Relaxed structures from a DFT study of an adlayer of atomic Br on Al-terminated Al3Ta(110)

They can include metastable forms and reference structures, such as a clean host or a free molecule. Learned potentials proposed many of the starting structures, and made any amorphous part.

A slab (Al66Br4Ta18), relaxed in rev-vdW-DF2 with the first 48 atoms held:
88
Lattice="10.8783 0 0 -2.7196 12.8247 0 0 0 25" pbc="T T F"
Al 1.36 2.138 6
Al 4.079 2.138 6
Al 6.799 2.138 6
Al 9.518 2.138 6
Al -1.36 6.412 6
Al 1.36 6.412 6
Al 4.079 6.412 6
Al 6.799 6.412 6
Al -1.36 10.687 6
Al 1.36 10.687 6
Al 4.079 10.687 6
Al 6.799 10.687 6
Al 0 0 7.36
Ta 2.72 0 7.36
Al 5.439 0 7.36
Ta 8.159 0 7.36
Ta 0 4.275 7.36
Al 2.72 4.275 7.36
Ta 5.439 4.275 7.36
Al 8.159 4.275 7.36
Al 0 8.55 7.36
Ta 2.72 8.55 7.36
Al 5.439 8.55 7.36
Ta 8.159 8.55 7.36
Al 1.36 2.138 8.72
Al 4.079 2.138 8.72
Al 6.799 2.138 8.72
Al 9.518 2.138 8.72
Al -1.36 6.412 8.72
Al 1.36 6.412 8.72
Al 4.079 6.412 8.72
Al 6.799 6.412 8.72
Al -1.36 10.687 8.72
Al 1.36 10.687 8.72
Al 4.079 10.687 8.72
Al 6.799 10.687 8.72
Ta 0 0 10.079
Al 2.72 0 10.079
Ta 5.439 0 10.079
Al 8.159 0 10.079
Al 0 4.275 10.079
Ta 2.72 4.275 10.079
Al 5.439 4.275 10.079
Ta 8.159 4.275 10.079
Ta 0 8.55 10.079
Al 2.72 8.55 10.079
Ta 5.439 8.55 10.079
Al 8.159 8.55 10.079
Al 1.356 2.142 11.424
Al 4.084 2.142 11.424
Al 6.796 2.142 11.424
Al 9.523 2.142 11.424
Al -1.36 6.412 11.413
Al 1.36 6.412 11.413
Al 4.08 6.412 11.413
Al 6.799 6.412 11.413
Al -1.364 10.683 11.424
Al 1.363 10.683 11.424
Al 4.075 10.683 11.424
Al 6.802 10.683 11.424
Ta 2.72 0 12.724
Ta 8.159 0 12.724
Ta 0.001 4.276 12.775
Ta 5.44 4.276 12.775
Ta 2.72 8.549 12.775
Ta 8.159 8.549 12.775
Al 2.72 4.254 12.962
Al 8.159 4.254 12.962
Al 0.001 8.57 12.962
Al 5.44 8.57 12.962
Al 0 0 13.079
Al 5.439 0 13.079
Al 1.351 2.14 14.136
Al 4.087 2.14 14.137
Al 6.79 2.14 14.136
Al 9.526 2.14 14.137
Al -1.359 6.412 14.052
Al 1.36 6.412 14.05
Al 4.08 6.412 14.052
Al 6.8 6.412 14.05
Al -1.367 10.685 14.136
Al 1.369 10.684 14.137
Al 4.072 10.685 14.136
Al 6.809 10.684 14.137
Br 2.719 2.371 16.291
Br 8.158 2.371 16.291
Br 0.003 10.455 16.291
Br 5.443 10.455 16.291

A slab (Al66Br4Ta18), relaxed in rev-vdW-DF2 with the first 48 atoms held:
88
Lattice="10.8783 0 0 -2.7196 12.8247 0 0 0 25" pbc="T T F"
Al 1.36 2.138 6
Al 4.079 2.138 6
Al 6.799 2.138 6
Al 9.518 2.138 6
Al -1.36 6.412 6
Al 1.36 6.412 6
Al 4.079 6.412 6
Al 6.799 6.412 6
Al -1.36 10.687 6
Al 1.36 10.687 6
Al 4.079 10.687 6
Al 6.799 10.687 6
Al 0 0 7.36
Ta 2.72 0 7.36
Al 5.439 0 7.36
Ta 8.159 0 7.36
Ta 0 4.275 7.36
Al 2.72 4.275 7.36
Ta 5.439 4.275 7.36
Al 8.159 4.275 7.36
Al 0 8.55 7.36
Ta 2.72 8.55 7.36
Al 5.439 8.55 7.36
Ta 8.159 8.55 7.36
Al 1.36 2.138 8.72
Al 4.079 2.138 8.72
Al 6.799 2.138 8.72
Al 9.518 2.138 8.72
Al -1.36 6.412 8.72
Al 1.36 6.412 8.72
Al 4.079 6.412 8.72
Al 6.799 6.412 8.72
Al -1.36 10.687 8.72
Al 1.36 10.687 8.72
Al 4.079 10.687 8.72
Al 6.799 10.687 8.72
Ta 0 0 10.079
Al 2.72 0 10.079
Ta 5.439 0 10.079
Al 8.159 0 10.079
Al 0 4.275 10.079
Ta 2.72 4.275 10.079
Al 5.439 4.275 10.079
Ta 8.159 4.275 10.079
Ta 0 8.55 10.079
Al 2.72 8.55 10.079
Ta 5.439 8.55 10.079
Al 8.159 8.55 10.079
Al 1.364 2.138 11.418
Al 4.084 2.128 11.425
Al 6.794 2.131 11.425
Al 9.514 2.139 11.418
Al -1.358 6.42 11.421
Al 1.358 6.422 11.424
Al 4.075 6.412 11.418
Al 6.802 6.41 11.417
Al -1.362 10.679 11.422
Al 1.359 10.679 11.421
Al 4.082 10.68 11.422
Al 6.798 10.681 11.423
Ta -0.003 12.816 12.745
Ta 5.441 12.821 12.746
Ta -0.001 4.296 12.754
Ta 5.437 4.263 12.763
Ta 2.721 8.566 12.769
Ta 8.156 8.55 12.761
Al -0.002 8.557 12.93
Al 5.44 0.006 12.981
Al 2.717 4.279 13.037
Al 8.158 4.276 13.03
Al 5.44 8.576 12.959
Al 8.158 12.807 13.035
Al 1.347 2.125 14.048
Al 9.532 2.125 14.049
Al 4.05 2.126 14.139
Al 6.824 2.126 14.139
Al 1.391 6.432 14.138
Al 4.094 6.431 14.055
Al 6.777 6.427 14.053
Al 9.488 6.426 14.134
Al -1.382 10.671 14.138
Al 1.372 10.688 14.141
Al 4.08 10.689 14.141
Al 6.807 10.673 14.14
Br 5.434 1.817 16.282
Br 0 6.619 16.272
Br -0.005 10.537 16.284
Br 5.447 10.458 16.301

A slab (Al66Br4Ta18), relaxed in rev-vdW-DF2 with the first 48 atoms held:
88
Lattice="10.8783 0 0 -2.7196 12.8247 0 0 0 25" pbc="T T F"
Al 1.36 2.138 6
Al 4.079 2.138 6
Al 6.799 2.138 6
Al 9.518 2.138 6
Al -1.36 6.412 6
Al 1.36 6.412 6
Al 4.079 6.412 6
Al 6.799 6.412 6
Al -1.36 10.687 6
Al 1.36 10.687 6
Al 4.079 10.687 6
Al 6.799 10.687 6
Al 0 0 7.36
Ta 2.72 0 7.36
Al 5.439 0 7.36
Ta 8.159 0 7.36
Ta 0 4.275 7.36
Al 2.72 4.275 7.36
Ta 5.439 4.275 7.36
Al 8.159 4.275 7.36
Al 0 8.55 7.36
Ta 2.72 8.55 7.36
Al 5.439 8.55 7.36
Ta 8.159 8.55 7.36
Al 1.36 2.138 8.72
Al 4.079 2.138 8.72
Al 6.799 2.138 8.72
Al 9.518 2.138 8.72
Al -1.36 6.412 8.72
Al 1.36 6.412 8.72
Al 4.079 6.412 8.72
Al 6.799 6.412 8.72
Al -1.36 10.687 8.72
Al 1.36 10.687 8.72
Al 4.079 10.687 8.72
Al 6.799 10.687 8.72
Ta 0 0 10.079
Al 2.72 0 10.079
Ta 5.439 0 10.079
Al 8.159 0 10.079
Al 0 4.275 10.079
Ta 2.72 4.275 10.079
Al 5.439 4.275 10.079
Ta 8.159 4.275 10.079
Ta 0 8.55 10.079
Al 2.72 8.55 10.079
Ta 5.439 8.55 10.079
Al 8.159 8.55 10.079
Al 1.359 2.131 11.427
Al 4.08 2.13 11.427
Al 6.798 2.131 11.427
Al 9.519 2.13 11.427
Al 1.36 6.411 11.416
Al 4.078 6.412 11.416
Al 6.8 6.411 11.416
Al 9.517 6.412 11.416
Al -1.359 10.68 11.423
Al 1.358 10.681 11.423
Al 4.08 10.68 11.423
Al 6.797 10.681 11.423
Ta -0.001 12.822 12.726
Ta 5.439 12.822 12.726
Ta -0.001 4.277 12.768
Ta 5.438 4.278 12.768
Ta 2.718 8.566 12.778
Ta 8.157 8.566 12.778
Al -0.001 0.003 12.975
Al 5.439 0.003 12.975
Al 2.718 4.261 13.045
Al 8.158 4.26 13.045
Al -0.001 8.59 12.966
Al 5.438 8.59 12.966
Al 1.355 6.425 14.05
Al 6.794 6.425 14.049
Al 1.376 2.102 14.14
Al 4.063 2.102 14.139
Al 6.815 2.101 14.14
Al 9.502 2.102 14.14
Al -1.358 6.425 14.05
Al 4.081 6.425 14.05
Al -1.365 10.705 14.146
Al 1.363 10.704 14.148
Al 4.075 10.705 14.147
Al 6.802 10.704 14.147
Br 0.001 1.843 16.291
Br 5.441 1.842 16.291
Br 0 10.496 16.308
Br 5.438 10.496 16.308

A slab (Al66Br4Ta18), relaxed in rev-vdW-DF2 with the first 48 atoms held:
88
Lattice="10.8783 0 0 -2.7196 12.8247 0 0 0 25" pbc="T T F"
Al 1.36 2.138 6
Al 4.079 2.138 6
Al 6.799 2.138 6
Al 9.518 2.138 6
Al -1.36 6.412 6
Al 1.36 6.412 6
Al 4.079 6.412 6
Al 6.799 6.412 6
Al -1.36 10.687 6
Al 1.36 10.687 6
Al 4.079 10.687 6
Al 6.799 10.687 6
Al 0 0 7.36
Ta 2.72 0 7.36
Al 5.439 0 7.36
Ta 8.159 0 7.36
Ta 0 4.275 7.36
Al 2.72 4.275 7.36
Ta 5.439 4.275 7.36
Al 8.159 4.275 7.36
Al 0 8.55 7.36
Ta 2.72 8.55 7.36
Al 5.439 8.55 7.36
Ta 8.159 8.55 7.36
Al 1.36 2.138 8.72
Al 4.079 2.138 8.72
Al 6.799 2.138 8.72
Al 9.518 2.138 8.72
Al -1.36 6.412 8.72
Al 1.36 6.412 8.72
Al 4.079 6.412 8.72
Al 6.799 6.412 8.72
Al -1.36 10.687 8.72
Al 1.36 10.687 8.72
Al 4.079 10.687 8.72
Al 6.799 10.687 8.72
Ta 0 0 10.079
Al 2.72 0 10.079
Ta 5.439 0 10.079
Al 8.159 0 10.079
Al 0 4.275 10.079
Ta 2.72 4.275 10.079
Al 5.439 4.275 10.079
Ta 8.159 4.275 10.079
Ta 0 8.55 10.079
Al 2.72 8.55 10.079
Ta 5.439 8.55 10.079
Al 8.159 8.55 10.079
Al 1.358 2.139 11.416
Al 4.081 2.14 11.415
Al 6.799 2.144 11.42
Al 9.514 2.144 11.422
Al -1.354 6.406 11.419
Al 1.361 6.403 11.425
Al 4.077 6.406 11.423
Al 6.793 6.409 11.419
Al -1.358 10.688 11.42
Al 1.356 10.686 11.415
Al 4.083 10.691 11.417
Al 6.8 10.693 11.422
Ta 8.156 0.012 12.743
Ta 8.162 8.549 12.733
Ta 0.003 4.271 12.769
Ta 5.434 4.279 12.762
Ta 2.718 8.538 12.753
Ta 0.002 12.823 12.786
Al 8.157 4.272 12.929
Al 5.445 0.012 13.014
Al 2.72 4.294 12.955
Al 8.153 12.812 12.976
Al -0.006 8.538 13.054
Al 5.447 8.543 13.054
Al 1.384 10.681 14.047
Al 4.08 10.7 14.047
Al 6.771 2.148 14.133
Al 9.539 2.133 14.136
Al 1.368 2.153 14.057
Al 4.072 2.16 14.053
Al -1.34 6.394 14.13
Al 1.356 6.395 14.142
Al 4.086 6.399 14.14
Al 6.781 6.399 14.128
Al -1.346 10.684 14.131
Al 6.771 10.693 14.129
Br 8.152 2.318 16.274
Br 2.721 6.137 16.3
Br 8.16 6.269 16.269
Br 8.161 10.924 16.279

A slab (Al66Br6Ta18), relaxed in rev-vdW-DF2 with the first 48 atoms held:
90
Lattice="10.8783 0 0 -2.7196 12.8247 0 0 0 25" pbc="T T F"
Al 1.36 2.138 6
Al 4.079 2.138 6
Al 6.799 2.138 6
Al 9.518 2.138 6
Al -1.36 6.412 6
Al 1.36 6.412 6
Al 4.079 6.412 6
Al 6.799 6.412 6
Al -1.36 10.687 6
Al 1.36 10.687 6
Al 4.079 10.687 6
Al 6.799 10.687 6
Al 0 0 7.36
Ta 2.72 0 7.36
Al 5.439 0 7.36
Ta 8.159 0 7.36
Ta 0 4.275 7.36
Al 2.72 4.275 7.36
Ta 5.439 4.275 7.36
Al 8.159 4.275 7.36
Al 0 8.55 7.36
Ta 2.72 8.55 7.36
Al 5.439 8.55 7.36
Ta 8.159 8.55 7.36
Al 1.36 2.138 8.72
Al 4.079 2.138 8.72
Al 6.799 2.138 8.72
Al 9.518 2.138 8.72
Al -1.36 6.412 8.72
Al 1.36 6.412 8.72
Al 4.079 6.412 8.72
Al 6.799 6.412 8.72
Al -1.36 10.687 8.72
Al 1.36 10.687 8.72
Al 4.079 10.687 8.72
Al 6.799 10.687 8.72
Ta 0 0 10.079
Al 2.72 0 10.079
Ta 5.439 0 10.079
Al 8.159 0 10.079
Al 0 4.275 10.079
Ta 2.72 4.275 10.079
Al 5.439 4.275 10.079
Ta 8.159 4.275 10.079
Ta 0 8.55 10.079
Al 2.72 8.55 10.079
Ta 5.439 8.55 10.079
Al 8.159 8.55 10.079
Al 1.357 2.145 11.424
Al 4.083 2.144 11.425
Al 6.796 2.145 11.424
Al 9.522 2.144 11.425
Al 1.361 6.404 11.422
Al 4.079 6.404 11.423
Al 6.8 6.404 11.422
Al 9.518 6.404 11.423
Al -1.363 10.682 11.425
Al 1.361 10.682 11.425
Al 4.076 10.682 11.424
Al 6.801 10.682 11.425
Ta 2.719 0.003 12.733
Ta 8.158 0.003 12.733
Ta 2.72 8.545 12.728
Ta 8.159 8.545 12.728
Ta -0.001 4.284 12.756
Ta 5.439 4.284 12.756
Al 2.719 4.287 12.932
Al 8.158 4.287 12.932
Al 0 8.558 12.983
Al 5.439 8.559 12.983
Al -0.001 0.001 13.076
Al 5.438 0.001 13.076
Al 1.339 2.164 14.129
Al 4.095 2.162 14.13
Al 6.778 2.164 14.129
Al 9.534 2.162 14.13
Al -1.347 6.411 14.138
Al 1.346 6.412 14.135
Al 4.092 6.412 14.137
Al 6.785 6.412 14.134
Al -1.376 10.667 14.13
Al 1.375 10.668 14.131
Al 4.063 10.667 14.13
Al 6.814 10.668 14.131
Br 2.718 2.303 16.264
Br 8.157 2.303 16.264
Br 2.719 6.276 16.278
Br 8.162 6.275 16.276
Br 0.004 10.433 16.278
Br 5.443 10.434 16.278

A slab (Al66Br6Ta18), relaxed in rev-vdW-DF2 with the first 48 atoms held:
90
Lattice="10.8783 0 0 -2.7196 12.8247 0 0 0 25" pbc="T T F"
Al 1.36 2.138 6
Al 4.079 2.138 6
Al 6.799 2.138 6
Al 9.518 2.138 6
Al -1.36 6.412 6
Al 1.36 6.412 6
Al 4.079 6.412 6
Al 6.799 6.412 6
Al -1.36 10.687 6
Al 1.36 10.687 6
Al 4.079 10.687 6
Al 6.799 10.687 6
Al 0 0 7.36
Ta 2.72 0 7.36
Al 5.439 0 7.36
Ta 8.159 0 7.36
Ta 0 4.275 7.36
Al 2.72 4.275 7.36
Ta 5.439 4.275 7.36
Al 8.159 4.275 7.36
Al 0 8.55 7.36
Ta 2.72 8.55 7.36
Al 5.439 8.55 7.36
Ta 8.159 8.55 7.36
Al 1.36 2.138 8.72
Al 4.079 2.138 8.72
Al 6.799 2.138 8.72
Al 9.518 2.138 8.72
Al -1.36 6.412 8.72
Al 1.36 6.412 8.72
Al 4.079 6.412 8.72
Al 6.799 6.412 8.72
Al -1.36 10.687 8.72
Al 1.36 10.687 8.72
Al 4.079 10.687 8.72
Al 6.799 10.687 8.72
Ta 0 0 10.079
Al 2.72 0 10.079
Ta 5.439 0 10.079
Al 8.159 0 10.079
Al 0 4.275 10.079
Ta 2.72 4.275 10.079
Al 5.439 4.275 10.079
Ta 8.159 4.275 10.079
Ta 0 8.55 10.079
Al 2.72 8.55 10.079
Ta 5.439 8.55 10.079
Al 8.159 8.55 10.079
Al 1.356 2.131 11.428
Al 4.082 2.129 11.427
Al 6.795 2.131 11.428
Al 9.521 2.129 11.427
Al 1.362 6.404 11.427
Al 4.075 6.406 11.428
Al 6.802 6.404 11.427
Al 9.514 6.406 11.428
Al -1.357 10.679 11.427
Al 1.356 10.681 11.428
Al 4.082 10.679 11.427
Al 6.795 10.681 11.428
Ta 2.718 0.009 12.736
Ta 8.157 0.009 12.736
Ta -0.002 4.284 12.736
Ta 5.437 4.284 12.736
Ta 2.718 8.559 12.736
Ta 8.157 8.559 12.736
Al -0.001 0.017 12.991
Al 5.438 0.017 12.991
Al 2.718 4.292 12.991
Al 8.157 4.292 12.991
Al -0.001 8.567 12.99
Al 5.438 8.567 12.991
Al 1.371 2.141 14.141
Al 4.065 2.141 14.139
Al 6.81 2.141 14.141
Al 9.504 2.141 14.139
Al -1.348 6.415 14.141
Al 1.345 6.416 14.14
Al 4.091 6.415 14.141
Al 6.784 6.416 14.14
Al -1.374 10.691 14.14
Al 1.371 10.69 14.141
Al 4.065 10.691 14.14
Al 6.811 10.69 14.141
Br 0.001 1.906 16.289
Br 5.44 1.906 16.289
Br 2.72 6.181 16.289
Br 8.158 6.181 16.289
Br 0 10.456 16.289
Br 5.44 10.456 16.289

A slab (Al66Br6Ta18), relaxed in rev-vdW-DF2 with the first 48 atoms held:
90
Lattice="10.8783 0 0 -2.7196 12.8247 0 0 0 25" pbc="T T F"
Al 1.36 2.138 6
Al 4.079 2.138 6
Al 6.799 2.138 6
Al 9.518 2.138 6
Al -1.36 6.412 6
Al 1.36 6.412 6
Al 4.079 6.412 6
Al 6.799 6.412 6
Al -1.36 10.687 6
Al 1.36 10.687 6
Al 4.079 10.687 6
Al 6.799 10.687 6
Al 0 0 7.36
Ta 2.72 0 7.36
Al 5.439 0 7.36
Ta 8.159 0 7.36
Ta 0 4.275 7.36
Al 2.72 4.275 7.36
Ta 5.439 4.275 7.36
Al 8.159 4.275 7.36
Al 0 8.55 7.36
Ta 2.72 8.55 7.36
Al 5.439 8.55 7.36
Ta 8.159 8.55 7.36
Al 1.36 2.138 8.72
Al 4.079 2.138 8.72
Al 6.799 2.138 8.72
Al 9.518 2.138 8.72
Al -1.36 6.412 8.72
Al 1.36 6.412 8.72
Al 4.079 6.412 8.72
Al 6.799 6.412 8.72
Al -1.36 10.687 8.72
Al 1.36 10.687 8.72
Al 4.079 10.687 8.72
Al 6.799 10.687 8.72
Ta 0 0 10.079
Al 2.72 0 10.079
Ta 5.439 0 10.079
Al 8.159 0 10.079
Al 0 4.275 10.079
Ta 2.72 4.275 10.079
Al 5.439 4.275 10.079
Ta 8.159 4.275 10.079
Ta 0 8.55 10.079
Al 2.72 8.55 10.079
Ta 5.439 8.55 10.079
Al 8.159 8.55 10.079
Al 1.356 2.145 11.424
Al 4.084 2.144 11.423
Al 6.795 2.145 11.423
Al 9.523 2.144 11.423
Al 1.361 6.404 11.422
Al 4.078 6.404 11.422
Al 6.8 6.404 11.422
Al 9.517 6.404 11.422
Al -1.363 10.682 11.424
Al 1.361 10.682 11.424
Al 4.076 10.682 11.424
Al 6.801 10.682 11.424
Ta 2.719 0.003 12.732
Ta 8.159 0.002 12.732
Ta 2.719 8.547 12.729
Ta 8.159 8.546 12.728
Ta -0.001 4.285 12.757
Ta 5.439 4.285 12.757
Al 2.719 4.287 12.932
Al 8.158 4.287 12.932
Al 0 8.557 12.984
Al 5.439 8.558 12.984
Al -2.72 12.823 13.079
Al 2.719 12.823 13.078
Al 1.341 2.16 14.129
Al 4.095 2.159 14.128
Al 6.781 2.159 14.129
Al 9.534 2.159 14.128
Al -1.346 6.413 14.137
Al 1.347 6.414 14.136
Al 4.093 6.413 14.137
Al 6.786 6.414 14.136
Al -1.374 10.667 14.13
Al 1.375 10.667 14.131
Al 4.065 10.668 14.13
Al 6.814 10.667 14.13
Br 2.717 2.309 16.265
Br 8.156 2.308 16.265
Br 2.719 6.273 16.279
Br 8.158 6.272 16.278
Br 0.002 10.434 16.281
Br 5.442 10.434 16.281

A slab (Al66Br6Ta18), relaxed in rev-vdW-DF2 with the first 48 atoms held:
90
Lattice="10.8783 0 0 -2.7196 12.8247 0 0 0 25" pbc="T T F"
Al 1.36 2.138 6
Al 4.079 2.138 6
Al 6.799 2.138 6
Al 9.518 2.138 6
Al -1.36 6.412 6
Al 1.36 6.412 6
Al 4.079 6.412 6
Al 6.799 6.412 6
Al -1.36 10.687 6
Al 1.36 10.687 6
Al 4.079 10.687 6
Al 6.799 10.687 6
Al 0 0 7.36
Ta 2.72 0 7.36
Al 5.439 0 7.36
Ta 8.159 0 7.36
Ta 0 4.275 7.36
Al 2.72 4.275 7.36
Ta 5.439 4.275 7.36
Al 8.159 4.275 7.36
Al 0 8.55 7.36
Ta 2.72 8.55 7.36
Al 5.439 8.55 7.36
Ta 8.159 8.55 7.36
Al 1.36 2.138 8.72
Al 4.079 2.138 8.72
Al 6.799 2.138 8.72
Al 9.518 2.138 8.72
Al -1.36 6.412 8.72
Al 1.36 6.412 8.72
Al 4.079 6.412 8.72
Al 6.799 6.412 8.72
Al -1.36 10.687 8.72
Al 1.36 10.687 8.72
Al 4.079 10.687 8.72
Al 6.799 10.687 8.72
Ta 0 0 10.079
Al 2.72 0 10.079
Ta 5.439 0 10.079
Al 8.159 0 10.079
Al 0 4.275 10.079
Ta 2.72 4.275 10.079
Al 5.439 4.275 10.079
Ta 8.159 4.275 10.079
Ta 0 8.55 10.079
Al 2.72 8.55 10.079
Ta 5.439 8.55 10.079
Al 8.159 8.55 10.079
Al 1.359 2.129 11.423
Al 4.08 2.129 11.422
Al 6.797 2.129 11.422
Al 9.52 2.129 11.422
Al -1.358 6.407 11.424
Al 1.357 6.407 11.424
Al 4.081 6.407 11.424
Al 6.795 6.407 11.424
Al -1.355 10.694 11.423
Al 1.357 10.695 11.424
Al 4.084 10.694 11.424
Al 6.795 10.695 11.424
Ta 0 4.271 12.729
Ta 5.439 4.271 12.729
Ta 2.72 8.554 12.733
Ta 8.158 8.555 12.732
Ta 2.719 0.008 12.757
Ta 8.158 0.009 12.757
Al 0 0.012 12.931
Al 5.439 0.012 12.931
Al 2.72 4.283 12.985
Al 8.159 4.282 12.985
Al 0 8.551 13.077
Al 5.439 8.55 13.077
Al 1.373 2.135 14.137
Al 4.066 2.137 14.136
Al 6.813 2.138 14.137
Al 9.506 2.138 14.137
Al -1.345 6.394 14.13
Al 1.346 6.396 14.129
Al 4.095 6.394 14.129
Al 6.785 6.393 14.129
Al -1.344 10.71 14.129
Al 1.342 10.712 14.13
Al 4.096 10.711 14.129
Al 6.779 10.71 14.13
Br 0 1.993 16.279
Br 5.437 1.998 16.278
Br 2.722 6.158 16.279
Br 8.161 6.156 16.279
Br 2.718 10.856 16.267
Br 8.157 10.853 16.267

A slab (Al66Br8Ta18), relaxed in rev-vdW-DF2 with the first 48 atoms held:
92
Lattice="10.8783 0 0 -2.7196 12.8247 0 0 0 25" pbc="T T F"
Al 1.36 2.138 6
Al 4.079 2.138 6
Al 6.799 2.138 6
Al 9.518 2.138 6
Al -1.36 6.412 6
Al 1.36 6.412 6
Al 4.079 6.412 6
Al 6.799 6.412 6
Al -1.36 10.687 6
Al 1.36 10.687 6
Al 4.079 10.687 6
Al 6.799 10.687 6
Al 0 0 7.36
Ta 2.72 0 7.36
Al 5.439 0 7.36
Ta 8.159 0 7.36
Ta 0 4.275 7.36
Al 2.72 4.275 7.36
Ta 5.439 4.275 7.36
Al 8.159 4.275 7.36
Al 0 8.55 7.36
Ta 2.72 8.55 7.36
Al 5.439 8.55 7.36
Ta 8.159 8.55 7.36
Al 1.36 2.138 8.72
Al 4.079 2.138 8.72
Al 6.799 2.138 8.72
Al 9.518 2.138 8.72
Al -1.36 6.412 8.72
Al 1.36 6.412 8.72
Al 4.079 6.412 8.72
Al 6.799 6.412 8.72
Al -1.36 10.687 8.72
Al 1.36 10.687 8.72
Al 4.079 10.687 8.72
Al 6.799 10.687 8.72
Ta 0 0 10.079
Al 2.72 0 10.079
Ta 5.439 0 10.079
Al 8.159 0 10.079
Al 0 4.275 10.079
Ta 2.72 4.275 10.079
Al 5.439 4.275 10.079
Ta 8.159 4.275 10.079
Ta 0 8.55 10.079
Al 2.72 8.55 10.079
Ta 5.439 8.55 10.079
Al 8.159 8.55 10.079
Al 1.361 2.127 11.422
Al 4.084 2.126 11.427
Al 6.807 2.134 11.431
Al 9.519 2.133 11.426
Al 1.374 6.4 11.411
Al 6.785 6.428 11.411
Al 9.516 6.417 11.447
Al 1.341 10.673 11.416
Al 4.082 10.683 11.447
Al 6.807 10.697 11.406
Al 4.075 6.413 11.451
Al -1.358 10.688 11.45
Ta 0.009 4.282 12.72
Ta 5.441 4.292 12.746
Ta 2.711 8.541 12.724
Ta 8.151 8.573 12.718
Ta 0.002 12.816 12.749
Ta 5.45 12.818 12.729
Al 0.007 0.004 12.939
Al 2.73 4.295 12.996
Al -0.016 8.53 12.982
Al 5.426 8.577 12.973
Al 2.729 12.808 12.982
Al 8.167 4.296 13.077
Al 1.383 2.139 14.126
Al 4.067 2.13 14.129
Al 6.828 2.105 14.133
Al 9.496 2.118 14.128
Al 1.331 6.42 14.112
Al 6.834 6.447 14.099
Al 1.394 10.673 14.112
Al 6.763 10.705 14.096
Al 9.512 6.425 14.232
Al 4.079 10.695 14.239
Al 4.065 6.456 14.281
Al -1.352 10.678 14.287
Br 0.016 2.055 16.245
Br 5.752 6.89 16.232
Br 0.36 10.187 16.25
Br 7.839 11.022 16.248
Br 5.432 1.975 16.255
Br 2.371 5.922 16.258
Br 9.504 6.414 16.575
Br 4.077 10.692 16.581

A slab (Al66Br8Ta18), relaxed in rev-vdW-DF2 with the first 48 atoms held:
92
Lattice="10.8783 0 0 -2.7196 12.8247 0 0 0 25" pbc="T T F"
Al 1.36 2.138 6
Al 4.079 2.138 6
Al 6.799 2.138 6
Al 9.518 2.138 6
Al -1.36 6.412 6
Al 1.36 6.412 6
Al 4.079 6.412 6
Al 6.799 6.412 6
Al -1.36 10.687 6
Al 1.36 10.687 6
Al 4.079 10.687 6
Al 6.799 10.687 6
Al 0 0 7.36
Ta 2.72 0 7.36
Al 5.439 0 7.36
Ta 8.159 0 7.36
Ta 0 4.275 7.36
Al 2.72 4.275 7.36
Ta 5.439 4.275 7.36
Al 8.159 4.275 7.36
Al 0 8.55 7.36
Ta 2.72 8.55 7.36
Al 5.439 8.55 7.36
Ta 8.159 8.55 7.36
Al 1.36 2.138 8.72
Al 4.079 2.138 8.72
Al 6.799 2.138 8.72
Al 9.518 2.138 8.72
Al -1.36 6.412 8.72
Al 1.36 6.412 8.72
Al 4.079 6.412 8.72
Al 6.799 6.412 8.72
Al -1.36 10.687 8.72
Al 1.36 10.687 8.72
Al 4.079 10.687 8.72
Al 6.799 10.687 8.72
Ta 0 0 10.079
Al 2.72 0 10.079
Ta 5.439 0 10.079
Al 8.159 0 10.079
Al 0 4.275 10.079
Ta 2.72 4.275 10.079
Al 5.439 4.275 10.079
Ta 8.159 4.275 10.079
Ta 0 8.55 10.079
Al 2.72 8.55 10.079
Ta 5.439 8.55 10.079
Al 8.159 8.55 10.079
Al 1.347 2.128 11.411
Al 4.082 2.142 11.447
Al 9.525 2.137 11.449
Al 6.813 2.153 11.412
Al 1.378 6.395 11.415
Al 6.792 6.423 11.407
Al 9.515 6.409 11.45
Al -1.363 10.677 11.427
Al 1.351 10.672 11.433
Al 4.07 10.684 11.425
Al 6.798 10.687 11.421
Al 4.077 6.413 11.45
Ta 2.711 0.006 12.721
Ta 8.156 0.019 12.746
Ta 0.01 4.265 12.723
Ta 5.446 4.299 12.72
Ta 2.715 8.533 12.745
Ta 8.149 8.552 12.731
Al 5.428 8.549 12.932
Al 10.869 0.013 13
Al 2.735 4.254 12.979
Al 8.172 4.303 12.978
Al -0.008 8.538 12.991
Al 5.431 0.027 13.071
Al 1.388 2.136 14.11
Al 6.765 2.176 14.099
Al 1.322 6.399 14.111
Al 6.837 6.43 14.098
Al -1.375 10.682 14.133
Al 1.369 10.684 14.139
Al 4.042 10.661 14.125
Al 6.824 10.662 14.118
Al 4.086 2.15 14.233
Al -1.361 6.423 14.243
Al 9.531 2.182 14.282
Al 4.072 6.401 14.286
Br 7.843 2.612 16.234
Br 2.36 5.906 16.245
Br 5.755 6.766 16.246
Br 5.432 10.642 16.238
Br 0.348 1.649 16.259
Br 0 10.497 16.26
Br 4.092 2.143 16.574
Br 9.516 6.402 16.585
